Relaxed structures from a DFT study of an O vacancy in amorphous In-Ga-Zn oxide (In:Ga:Zn = 1:3:2)

They can include metastable forms and reference structures, such as a clean host or a free molecule. Learned potentials proposed many of the starting structures, and made any amorphous part.

A periodic cell (Ga36In12O95Zn24, charge +2), relaxed in HSE06:
167
Lattice="12.808 0 0 0 12.808 0 0 0 12.808" pbc="T T T"
Ga 4.852 7.847 0.05
Zn 3.179 10.605 0.028
O 0.475 2.789 0.204
Ga 1.826 7.892 0.171
Ga 4.812 4.777 0.381
O 7.689 12.52 0.493
O 10.501 1.623 0.57
O 10.315 7.84 0.79
O 4.729 9.534 0.808
In 1.619 0.982 0.891
O 7.786 2.261 0.873
O 9.981 4.526 0.859
Ga 8.104 10.835 0.89
O 5.074 0.318 1.169
O 5.101 6.428 1.219
O 12.105 10.682 1.481
O 2.606 11.96 1.461
Ga 6.791 0.867 1.588
O 5.462 3.53 1.554
In 10.908 12.464 1.559
O 7.9 7.069 1.695
Ga 10.078 2.929 1.83
Zn 9.614 6.152 1.84
O 2.378 7.707 1.923
Ga 0.483 3.558 1.96
O 2.133 2.637 2.124
O 9.487 10.9 2.112
O 0.105 0.319 2.264
In 10.863 9.219 2.295
O 7.075 10.257 2.305
Zn 0.914 11.312 2.364
Ga 4.041 12.409 2.535
O 0.705 5.206 2.644
Ga 6.378 6.721 2.575
Ga 5.362 9.634 2.595
O 11.709 3.034 2.835
In 3.949 3.039 2.94
Zn 7.038 3.427 2.945
Zn 2.461 5.968 2.942
O 12.33 7.941 2.895
Ga 1.254 8.43 3.186
O 10.237 0.679 3.26
O 8.919 3.005 3.314
O 6.986 0.879 3.401
O 5.597 8.072 3.535
O 4.472 10.934 3.517
O 3.947 5.01 3.61
O 3.8 0.994 3.723
O 10.061 5.871 3.684
O 1.37 10.126 3.789
Ga 8.318 10.448 3.757
O 6.907 5.489 3.902
O 9.623 9.139 3.96
In 12.17 1.124 4.08
In 12.242 6.215 4.106
Ga 8.679 1.086 4.155
O 5.608 3.067 4.344
O 1.574 7.12 4.469
Zn 10.552 3.761 4.55
Ga 8.579 5.794 4.824
O 1.103 1.937 4.931
O 8.73 11.961 4.935
O 12.162 11.951 4.943
Zn 5.532 1.229 5.01
Ga 5.294 4.84 4.993
O 7.088 10.008 5.138
Ga 2.596 1.02 5.234
Ga 0.827 10.981 5.363
Zn 6.032 8.434 5.499
O 2.35 12.018 5.517
O 12.028 4.785 5.552
Ga 9.924 8.459 5.612
O 11.265 2.2 5.677
O 11.546 7.623 5.694
In 4.124 10.915 5.713
O 9.166 4.439 5.886
O 8.508 7.303 5.917
O 4.128 8.91 5.946
Zn 10.545 11.638 5.884
O 8.393 1.609 5.95
In 2.92 7.285 5.976
O 5.679 12.348 5.968
Zn 0.325 3.302 6.104
O 4.211 5.775 6.232
Ga 7.306 11.539 6.153
O 3.902 1.49 6.415
O 6.409 4.63 6.518
O 10.02 9.949 6.706
Zn 7.762 3.331 6.788
O 0.655 9.854 6.762
Ga 10.025 1.633 6.884
Ga 12.706 8.19 6.941
O 1.838 3.727 7.279
Zn 10.563 4.804 7.261
O 6.43 7.95 7.335
O 1.349 7.068 7.352
O 10.605 0.026 7.528
Ga 4.116 0.319 7.819
Ga 8.067 7.178 7.851
O 3.898 11.311 7.883
O 7.717 11.336 7.934
In 5.098 5.06 8.017
O 9.664 2.915 8.148
Zn 0.964 5.247 8.086
O 9.669 6.269 8.226
O 12.114 4.239 8.283
Ga 9.176 10.287 8.296
O 11.982 8.506 8.603
Ga 2.44 2.774 8.672
O 2.652 0.957 8.828
O 6.99 3.266 8.827
Zn 0.431 10.166 8.776
O 5.521 0.751 8.88
Ga 5.44 7.837 8.858
O 8.899 8.593 8.993
O 4.131 3.54 9.116
O 4.029 6.641 9.061
O 6.736 6.415 9.241
Zn 2.112 7.602 9.178
Ga 10.52 7.57 9.224
Ga 11.247 12.657 9.247
O 2.126 9.439 9.396
O 0.126 11.93 9.426
Zn 7.03 12.431 9.445
Ga 8.554 2.59 9.547
Ga 3.659 10.429 9.486
Ga 5.552 2.426 9.6
Ga 12.124 3.16 9.729
O 10.082 11.178 9.654
O 5.128 9.342 9.778
O 1.48 5.908 9.912
O 8.432 0.845 10.116
O 1.171 2.835 10.095
O 11.426 1.479 10.173
In 1.675 0.16 10.489
Zn 3.23 5.819 10.817
O 11.083 6.882 10.797
Zn 12.74 5.745 11.025
Ga 7.005 6.198 11.044
O 3.329 11.543 11.002
O 11.523 4.215 11.146
O 6.212 11.671 11.055
Zn 6.456 9.816 11.179
O 8.774 3.278 11.251
O 5.758 2.008 11.358
Ga 10 10.6 11.401
O 11.523 9.625 11.601
O 8.696 6.163 11.666
In 4.805 0.231 11.805
Zn 2.102 3.14 11.845
Ga 9.855 4.697 11.822
O 6.013 4.863 11.763
O 6.418 7.874 11.814
O 3.324 7.484 11.937
O 2.877 1.273 11.96
In 8.887 0.998 12.129
Zn 11.984 1.604 12.099
Ga 11.554 7.911 12.236
O 8.432 9.8 12.164
O 0.41 12.755 12.184
Zn 6.961 3.246 12.268
O 3.231 4.598 12.307
O 10.235 12.125 12.336
Zn 0.038 10.823 12.408
O 0.31 7.006 12.52
Zn 8.411 7.827 12.805
O 1.544 9.683 12.782

A periodic cell (Ga36In12O95Zn24, charge +2), relaxed in r2SCAN:
167
Lattice="12.808 0 0 0 12.808 0 0 0 12.808" pbc="T T T"
Ga 4.877 7.869 0.04
O 1.54 9.684 0.076
Zn 3.181 10.61 0.081
O 0.435 2.791 0.281
Ga 1.821 7.897 0.27
Ga 4.779 4.83 0.364
O 7.682 12.512 0.5
O 10.476 1.601 0.643
O 10.335 7.791 0.839
O 9.93 4.495 0.934
O 4.712 9.525 0.853
Ga 8.089 10.802 0.891
In 1.608 0.952 0.958
O 7.722 2.281 1.067
O 5.069 0.296 1.236
O 5.096 6.456 1.235
O 5.434 3.574 1.492
O 12.103 10.634 1.525
O 2.603 11.926 1.518
In 10.906 12.425 1.612
Ga 6.804 0.777 1.694
O 7.909 7.072 1.692
Ga 10.098 2.901 1.924
Zn 9.613 6.146 1.889
Ga 0.488 3.547 2.043
O 2.396 7.658 2.005
O 9.466 10.87 2.147
O 2.111 2.593 2.198
O 0.106 0.266 2.334
O 7.047 10.268 2.317
In 10.863 9.178 2.366
Zn 0.916 11.25 2.405
Ga 6.397 6.705 2.582
Ga 5.364 9.601 2.648
Ga 4.038 12.349 2.602
Zn 7.118 3.386 2.822
O 0.714 5.191 2.753
In 3.985 2.96 2.898
O 11.725 3.008 2.917
O 12.365 7.915 2.987
Zn 2.484 5.931 3.051
O 10.241 0.642 3.322
Ga 1.299 8.391 3.298
O 8.961 2.968 3.43
O 7.033 0.649 3.492
O 5.61 8.034 3.577
O 4.435 10.862 3.601
O 10.064 5.806 3.733
O 3.809 0.951 3.762
O 3.846 4.852 3.786
Ga 8.298 10.445 3.78
O 6.937 5.41 3.867
O 1.397 10.105 3.858
O 9.582 9.098 4.008
In 12.167 1.087 4.151
O 5.724 2.973 4.173
In 12.224 6.184 4.186
Ga 8.692 1.009 4.25
O 1.706 7.112 4.592
Zn 10.503 3.703 4.657
Ga 8.573 5.724 4.841
Ga 5.347 4.758 4.934
Zn 5.565 1.232 5.045
O 1.1 1.93 4.999
O 8.768 11.898 5.029
O 12.142 11.914 5.012
O 7.014 9.986 5.119
Ga 2.607 1.016 5.264
Ga 0.838 10.98 5.419
Zn 6.318 8.158 5.487
O 2.367 12.009 5.55
O 11.968 4.757 5.645
O 11.487 7.599 5.743
Ga 9.831 8.393 5.669
O 11.273 2.184 5.759
In 4.172 10.937 5.803
O 4.935 6.34 5.944
O 8.352 7.257 5.869
O 8.413 1.571 6.049
O 9.031 4.404 6.024
Zn 10.552 11.554 5.988
O 5.713 12.364 6.045
Zn 0.344 3.311 6.136
In 3.067 7.204 6.135
Ga 7.308 11.471 6.202
O 3.924 1.517 6.418
O 4.176 8.986 6.483
O 5.931 4.063 6.559
Zn 7.609 3.226 6.817
O 0.611 9.875 6.827
O 9.94 9.865 6.796
Ga 10.043 1.614 6.981
Ga 12.671 8.204 6.963
O 1.857 3.826 7.303
Zn 10.505 4.802 7.339
O 1.311 7.083 7.347
O 6.669 8.303 7.444
O 10.6 12.791 7.592
Ga 4.095 0.415 7.879
In 5.173 5.262 8.023
O 7.678 11.313 8.004
O 3.808 11.42 7.964
Zn 0.897 5.32 8.07
Ga 8.023 7.222 8.069
Ga 5.018 8.446 8.14
O 9.701 6.394 8.179
O 9.87 2.873 8.327
O 12.079 4.373 8.397
O 3.908 6.945 8.416
Ga 9.117 10.25 8.397
O 11.993 8.517 8.658
Ga 2.462 2.923 8.752
O 7.095 3.216 8.836
Zn 0.354 10.177 8.848
O 5.505 0.819 8.948
O 2.652 1.095 8.891
O 6.791 6.187 9.115
O 4.16 3.703 9.19
Zn 2.127 7.662 9.161
O 8.893 8.603 9.238
Ga 10.538 7.606 9.3
Ga 11.216 12.643 9.324
O 2.039 9.485 9.502
O 0.119 11.956 9.478
Zn 6.997 12.453 9.477
Ga 5.569 2.528 9.624
Ga 8.609 2.541 9.609
Ga 3.535 10.539 9.569
Ga 12.032 3.161 9.742
O 4.975 9.397 9.682
O 10.098 11.139 9.705
O 1.454 5.975 9.914
O 8.483 0.775 10.129
O 1.131 2.928 10.14
O 11.44 1.46 10.262
In 1.631 0.249 10.524
Ga 6.937 6.179 10.944
O 11.062 6.862 10.864
Zn 12.673 5.709 11.001
Zn 6.388 9.752 11.03
Zn 2.877 5.814 11.111
O 3.273 11.606 11.098
O 6.189 11.624 11.063
O 11.458 4.186 11.207
O 5.789 2.015 11.38
O 8.735 3.184 11.364
Ga 10.009 10.55 11.448
O 11.559 9.597 11.64
O 5.952 4.852 11.726
O 8.623 6.113 11.652
O 6.396 7.87 11.74
In 4.81 0.245 11.839
Zn 2.031 3.126 11.915
Ga 9.786 4.657 11.894
O 2.865 1.315 12.022
O 3.309 7.497 11.973
In 8.898 0.977 12.16
Zn 11.962 1.623 12.172
O 8.445 9.751 12.194
O 0.393 12.757 12.248
Ga 11.591 7.886 12.297
Zn 6.893 3.232 12.402
Zn 0.043 10.827 12.445
O 10.247 12.092 12.374
O 3.101 4.591 12.507
O 0.353 6.96 12.532
Zn 8.416 7.785 12.769

A periodic cell (Ga36In12O95Zn24, charge +2), relaxed in HSE06:
167
Lattice="12.808 0 0 0 12.808 0 0 0 12.808" pbc="T T T"
Ga 4.87 7.863 0.07
O 1.539 9.685 0.09
Zn 3.181 10.603 0.098
O 0.432 2.773 0.294
Ga 1.807 7.9 0.277
Ga 4.767 4.824 0.387
O 7.678 12.497 0.493
O 10.466 1.599 0.645
O 10.339 7.8 0.841
O 9.917 4.482 0.939
O 4.714 9.514 0.882
Ga 8.098 10.798 0.894
In 1.597 0.942 0.961
O 7.69 2.256 1.046
O 5.071 0.261 1.23
O 5.103 6.448 1.251
O 5.413 3.555 1.496
O 12.094 10.636 1.527
O 2.598 11.93 1.526
In 10.904 12.423 1.613
Ga 6.799 0.752 1.687
O 7.915 7.068 1.7
Ga 10.11 2.899 1.927
Zn 9.622 6.143 1.881
O 2.369 7.642 2.007
Ga 0.491 3.53 2.051
O 9.474 10.873 2.137
O 2.115 2.582 2.186
O 0.096 0.261 2.328
O 7.066 10.271 2.326
In 10.874 9.178 2.36
Zn 0.911 11.245 2.4
Ga 6.406 6.696 2.589
Ga 4.037 12.336 2.602
Ga 5.389 9.605 2.666
Zn 7.103 3.357 2.822
O 0.7 5.171 2.769
In 3.978 2.95 2.9
O 11.727 2.995 2.918
O 12.352 7.904 3.001
Zn 2.466 5.917 3.068
O 10.248 0.634 3.319
Ga 1.286 8.376 3.3
O 8.959 2.952 3.416
O 7.043 0.664 3.481
O 5.648 8.036 3.588
O 4.446 10.859 3.607
O 10.079 5.776 3.719
O 3.806 0.943 3.751
O 3.846 4.834 3.768
O 1.377 10.09 3.846
Ga 8.332 10.47 3.776
O 6.929 5.396 3.865
O 9.642 9.158 4.018
In 12.164 1.072 4.147
Ga 8.7 1.025 4.24
O 5.704 2.964 4.181
In 12.216 6.175 4.189
O 1.704 7.113 4.595
Zn 10.515 3.699 4.66
Ga 8.579 5.714 4.815
Ga 5.332 4.741 4.938
Zn 5.553 1.221 5.044
O 1.103 1.904 4.971
O 8.78 11.919 5.027
O 12.156 11.915 5.018
O 7.055 10.01 5.114
Ga 2.603 0.99 5.247
Zn 6.45 8.171 5.449
Ga 0.843 10.969 5.406
O 2.375 11.987 5.533
O 11.986 4.756 5.65
O 11.486 7.589 5.75
Ga 9.841 8.398 5.66
O 11.285 2.176 5.751
O 8.356 7.279 5.757
In 4.178 10.939 5.812
O 8.432 1.583 6.037
O 9.056 4.418 6.012
O 4.846 6.274 5.97
Zn 10.559 11.555 5.987
O 5.719 12.348 6.027
Zn 0.362 3.296 6.098
In 3.053 7.226 6.131
Ga 7.325 11.491 6.196
O 3.901 1.493 6.413
O 4.158 8.996 6.489
O 5.978 4.094 6.56
Zn 7.644 3.243 6.832
O 0.613 9.867 6.809
O 9.941 9.864 6.798
Ga 10.053 1.618 6.974
Ga 12.673 8.202 6.958
O 1.813 3.804 7.323
Zn 10.506 4.827 7.341
O 1.312 7.086 7.343
O 6.667 8.238 7.417
O 10.616 12.801 7.591
Ga 4.07 0.425 7.889
In 5.164 5.275 8.003
O 7.69 11.322 7.996
O 3.792 11.435 7.962
Zn 0.888 5.32 8.077
Ga 5.017 8.44 8.112
O 9.676 6.447 8.15
Ga 7.999 7.239 8.166
O 9.85 2.867 8.315
O 3.919 6.954 8.431
Ga 9.134 10.274 8.395
O 12.04 4.448 8.468
O 11.99 8.535 8.642
Ga 2.454 2.932 8.769
O 7.106 3.21 8.847
Zn 0.388 10.188 8.82
O 5.514 0.83 8.901
O 2.652 1.108 8.928
O 4.167 3.703 9.149
Zn 2.137 7.663 9.15
O 6.768 6.19 9.158
Ga 10.538 7.635 9.282
O 8.889 8.636 9.255
Ga 11.245 12.656 9.315
O 2.06 9.489 9.493
O 0.141 11.965 9.468
Zn 6.986 12.462 9.476
Ga 5.567 2.526 9.593
Ga 8.613 2.53 9.617
O 5.006 9.416 9.636
Ga 3.553 10.538 9.561
O 10.112 11.16 9.706
Ga 12.047 3.191 9.771
O 1.455 5.992 9.921
O 8.469 0.778 10.159
O 11.465 1.475 10.248
O 1.137 2.979 10.152
In 1.648 0.22 10.54
O 11.047 6.896 10.845
Zn 12.649 5.737 10.978
Ga 6.92 6.174 10.985
Zn 6.379 9.753 11.024
Zn 2.861 5.828 11.134
O 3.282 11.595 11.098
O 6.163 11.629 11.055
O 11.446 4.204 11.23
O 5.744 2.01 11.35
O 8.725 3.178 11.367
Ga 10.005 10.569 11.447
O 11.544 9.608 11.645
O 8.616 6.106 11.663
In 4.803 0.243 11.843
O 5.942 4.852 11.76
O 6.381 7.872 11.761
Zn 2.031 3.113 11.936
Ga 9.769 4.641 11.906
O 2.853 1.293 12.034
O 3.306 7.502 12.001
In 8.888 0.975 12.178
Zn 11.958 1.605 12.175
O 8.45 9.758 12.196
O 0.397 12.75 12.243
Ga 11.576 7.897 12.285
Zn 6.859 3.205 12.385
O 10.242 12.101 12.384
O 3.102 4.588 12.509
O 0.338 6.982 12.522
Zn 0.039 10.818 12.452
Zn 8.418 7.786 12.777

A periodic cell (Ga36In12O95Zn24), relaxed in r2SCAN:
167
Lattice="12.808 0 0 0 12.808 0 0 0 12.808" pbc="T T T"
O 0.482 2.84 0.189
Ga 1.852 7.887 0.222
O 1.522 9.7 0.176
Ga 4.77 4.79 0.29
O 10.466 1.625 0.553
O 7.873 12.682 0.56
O 4.787 9.567 0.68
O 10.349 7.825 0.757
In 1.635 1.026 0.872
O 10.002 4.497 0.859
Ga 8.111 10.912 0.854
O 7.727 2.466 1.146
O 5.11 6.444 1.134
O 5.132 0.321 1.183
O 12.071 10.686 1.42
O 2.629 12.006 1.404
O 5.319 3.587 1.533
In 10.893 12.464 1.537
Ga 6.823 0.911 1.642
O 7.959 7.104 1.669
Zn 9.647 6.152 1.793
Ga 10.024 2.902 1.854
Ga 0.477 3.585 1.977
O 2.415 7.682 1.971
O 9.484 10.897 2.105
O 0.099 0.317 2.243
O 2.103 2.646 2.163
Zn 0.932 11.289 2.233
In 10.851 9.216 2.294
O 7.041 10.402 2.267
Ga 6.398 6.762 2.479
Ga 5.357 9.659 2.498
Ga 4.049 12.418 2.524
O 0.71 5.22 2.711
O 11.702 3.015 2.824
Zn 7.045 3.468 2.883
O 12.354 7.941 2.853
In 3.942 3.034 2.993
Zn 2.457 6.012 3.1
Ga 1.273 8.458 3.202
O 10.211 0.655 3.265
O 8.955 2.999 3.414
O 5.647 8.123 3.404
O 4.432 10.91 3.435
O 6.969 0.752 3.457
O 3.797 0.995 3.726
O 10.065 5.88 3.659
O 1.299 10.183 3.737
Ga 8.25 10.432 3.748
O 6.912 5.483 3.808
O 3.774 4.905 3.856
O 9.547 9.107 3.937
In 12.161 1.127 4.076
In 12.248 6.257 4.14
Ga 8.657 1.025 4.175
O 5.703 3.073 4.311
Zn 10.517 3.764 4.548
O 1.635 7.23 4.553
Ga 8.564 5.813 4.75
Zn 5.511 1.187 5.003
O 1.083 1.932 4.984
Ga 5.269 5.036 4.965
O 8.647 11.909 4.977
O 12.087 11.969 4.976
O 7.039 9.878 5.153
Ga 2.596 1.009 5.256
Ga 0.802 11.034 5.33
O 2.348 12.018 5.505
O 11.961 4.785 5.554
O 11.479 7.709 5.605
Zn 6.275 8.115 5.58
Ga 9.805 8.44 5.613
O 11.228 2.215 5.683
O 4.873 6.726 5.702
In 4.008 10.592 5.681
O 9.047 4.478 5.9
O 8.321 7.307 5.861
Zn 10.473 11.627 5.92
O 8.354 1.598 5.961
In 3.09 7.823 6.003
O 5.551 12.252 6.011
Zn 0.289 3.31 6.149
Ga 7.174 11.419 6.173
O 3.933 1.483 6.42
Zn 7.549 3.289 6.401
O 6.09 4.469 6.532
O 0.635 9.901 6.735
O 9.928 9.918 6.725
Ga 9.983 1.692 6.908
Ga 12.647 8.234 6.876
O 1.882 3.75 7.239
Zn 10.564 4.826 7.237
O 1.198 7.064 7.247
O 10.511 0.055 7.531
Ga 4.115 0.173 7.734
O 6.556 8.066 7.662
O 3.764 11.195 7.908
Zn 0.994 5.296 7.989
O 9.934 6.527 7.95
Ga 8.144 7.159 8.011
O 3.508 8.089 8.027
O 7.639 11.264 7.958
O 9.716 2.987 8.186
O 12.158 4.201 8.217
Ga 9.112 10.241 8.337
In 5.639 4.869 8.453
Ga 2.481 2.751 8.61
O 12.004 8.65 8.57
O 2.64 0.921 8.732
Zn 0.347 10.303 8.727
O 6.868 3.089 8.816
Ga 5.128 7.973 8.794
O 5.413 0.552 8.988
O 7.436 5.851 9.146
Zn 1.865 7.795 9.055
O 4.138 3.441 9.208
Ga 10.629 7.657 9.227
O 8.956 8.595 9.18
Ga 11.149 12.707 9.26
O 0.059 12.066 9.374
Ga 8.514 2.615 9.493
Ga 3.491 10.359 9.526
Zn 7.024 12.357 9.479
O 10.05 11.179 9.644
Ga 5.462 2.231 9.68
Ga 12.103 3.152 9.691
O 4.921 6.341 9.739
O 1.835 9.587 9.729
O 1.54 5.986 9.825
O 8.465 0.821 9.968
O 4.991 9.375 9.979
O 1.154 2.768 10.05
O 11.327 1.517 10.226
In 1.669 0.228 10.445
Zn 3.273 5.929 10.734
O 11.152 6.873 10.764
Ga 6.986 6.158 10.919
Zn 0.006 5.739 10.965
O 3.317 11.58 11.043
O 11.533 4.235 11.109
Zn 6.44 9.807 11.186
O 6.38 11.682 11.204
O 8.782 3.19 11.26
O 5.889 1.897 11.422
Ga 10.025 10.551 11.379
O 11.574 9.603 11.549
O 8.689 6.116 11.689
In 4.811 0.167 11.842
Zn 2.106 3.188 11.773
Ga 9.85 4.675 11.814
O 6.086 4.792 11.768
O 6.506 7.844 11.752
O 2.905 1.34 11.932
O 3.303 7.557 11.921
In 8.985 0.97 11.967
Zn 12.001 1.648 12.114
O 3.175 4.676 12.23
Ga 11.609 7.894 12.225
O 8.467 9.811 12.186
O 0.42 12.777 12.167
O 10.299 12.111 12.262
Zn 6.993 3.22 12.358
Zn 0.066 10.831 12.357
O 0.362 6.979 12.505
Zn 8.427 7.806 12.737
Ga 4.894 7.86 12.743
Zn 3.177 10.589 12.792

A periodic cell (Ga36In12O95Zn24), relaxed in HSE06:
167
Lattice="12.808 0 0 0 12.808 0 0 0 12.808" pbc="T T T"
O 0.477 2.83 0.203
Ga 1.848 7.885 0.23
O 1.527 9.696 0.174
Ga 4.769 4.796 0.294
O 7.852 12.662 0.544
O 10.462 1.62 0.562
O 4.793 9.559 0.681
O 10.357 7.837 0.768
In 1.624 1.022 0.878
O 10.006 4.49 0.867
Ga 8.13 10.908 0.861
O 7.694 2.443 1.121
O 5.121 6.441 1.14
O 5.128 0.301 1.173
O 12.07 10.685 1.433
O 2.621 12.013 1.407
O 5.301 3.587 1.532
In 10.897 12.46 1.549
Ga 6.815 0.891 1.633
O 7.96 7.093 1.668
Zn 9.651 6.15 1.794
Ga 10.052 2.903 1.861
Ga 0.485 3.577 1.989
O 2.392 7.669 1.978
O 9.497 10.896 2.105
O 0.092 0.317 2.243
O 2.11 2.642 2.155
Zn 0.932 11.291 2.24
In 10.863 9.216 2.3
O 7.061 10.394 2.269
Ga 6.405 6.758 2.484
Ga 5.373 9.664 2.494
Ga 4.044 12.418 2.517
O 0.699 5.209 2.732
O 11.713 3.005 2.828
Zn 7.041 3.442 2.879
O 12.347 7.94 2.886
In 3.94 3.038 2.993
Zn 2.445 6.004 3.128
Ga 1.27 8.448 3.215
O 10.219 0.648 3.269
O 6.977 0.764 3.443
O 8.96 2.987 3.393
O 5.661 8.129 3.389
O 4.439 10.913 3.415
O 3.792 0.997 3.711
O 10.067 5.872 3.659
O 1.288 10.174 3.734
O 6.918 5.48 3.81
Ga 8.261 10.429 3.752
O 3.77 4.891 3.868
O 9.572 9.123 3.939
In 12.159 1.118 4.079
In 12.236 6.252 4.147
Ga 8.659 1.03 4.167
O 5.692 3.069 4.302
Zn 10.514 3.756 4.556
O 1.655 7.239 4.567
Ga 8.567 5.816 4.748
Zn 5.504 1.179 4.995
O 1.082 1.915 4.968
Ga 5.274 5.019 4.969
O 8.649 11.91 4.97
O 12.098 11.973 4.978
Ga 2.593 0.996 5.238
O 7.063 9.872 5.153
Ga 0.805 11.029 5.323
O 2.35 12.009 5.488
O 11.966 4.782 5.552
O 11.473 7.697 5.619
Zn 6.293 8.109 5.579
Ga 9.81 8.445 5.612
O 11.232 2.208 5.68
O 4.885 6.718 5.682
In 4.017 10.605 5.67
O 8.367 1.606 5.947
O 9.058 4.484 5.893
O 8.335 7.309 5.85
Zn 10.478 11.631 5.915
In 3.129 7.838 5.976
O 5.559 12.231 5.977
Zn 0.299 3.304 6.128
Ga 7.182 11.415 6.165
O 3.917 1.457 6.409
Zn 7.585 3.305 6.456
O 6.083 4.451 6.543
O 0.624 9.905 6.724
O 9.931 9.924 6.72
Ga 9.986 1.688 6.902
Ga 12.652 8.236 6.871
Zn 10.563 4.837 7.243
O 1.188 7.063 7.242
O 1.857 3.737 7.253
O 10.527 0.063 7.534
Ga 4.089 0.183 7.745
O 6.555 8.056 7.66
O 3.759 11.209 7.908
O 7.655 11.275 7.948
Zn 0.979 5.298 7.99
O 9.914 6.529 7.967
Ga 8.139 7.175 8.033
O 3.512 8.101 7.99
O 9.669 2.977 8.168
O 12.136 4.211 8.24
Ga 9.13 10.262 8.332
In 5.639 4.872 8.455
Ga 2.471 2.761 8.627
O 11.993 8.665 8.553
Zn 0.363 10.307 8.713
O 2.642 0.934 8.765
O 6.874 3.11 8.84
Ga 5.116 7.961 8.778
O 5.435 0.574 8.93
Zn 1.876 7.795 9.021
O 4.14 3.438 9.183
O 7.412 5.88 9.167
Ga 10.628 7.673 9.215
O 8.963 8.617 9.168
Ga 11.176 12.716 9.254
O 0.078 12.072 9.375
Ga 8.514 2.608 9.51
Ga 3.497 10.359 9.517
Zn 7.017 12.367 9.469
O 10.06 11.199 9.648
Ga 5.456 2.231 9.655
Ga 12.118 3.17 9.713
O 4.877 6.332 9.697
O 1.847 9.585 9.709
O 1.531 6 9.824
O 8.447 0.829 10.009
O 4.986 9.363 9.96
O 1.159 2.797 10.063
O 11.344 1.526 10.218
In 1.681 0.211 10.461
Zn 3.26 5.928 10.739
O 11.153 6.907 10.755
Ga 7.009 6.156 10.945
Zn 12.804 5.772 10.963
O 3.321 11.579 11.042
O 11.529 4.255 11.116
Zn 6.421 9.805 11.176
O 6.344 11.68 11.178
O 8.78 3.189 11.27
O 5.843 1.897 11.4
Ga 10.021 10.571 11.381
O 11.56 9.618 11.562
O 8.707 6.114 11.702
In 4.806 0.167 11.845
Zn 2.108 3.175 11.797
Ga 9.85 4.661 11.83
O 6.088 4.806 11.778
O 6.502 7.839 11.754
O 2.891 1.321 11.947
O 3.304 7.545 11.944
In 8.977 0.971 11.995
Zn 11.999 1.629 12.12
O 3.185 4.667 12.228
Ga 11.599 7.908 12.224
O 8.47 9.82 12.187
O 0.422 12.773 12.167
Zn 6.962 3.203 12.338
O 10.288 12.118 12.283
Zn 0.064 10.823 12.372
O 0.349 6.999 12.511
Zn 8.431 7.812 12.747
Ga 4.896 7.852 12.753
Zn 3.178 10.585 12.797
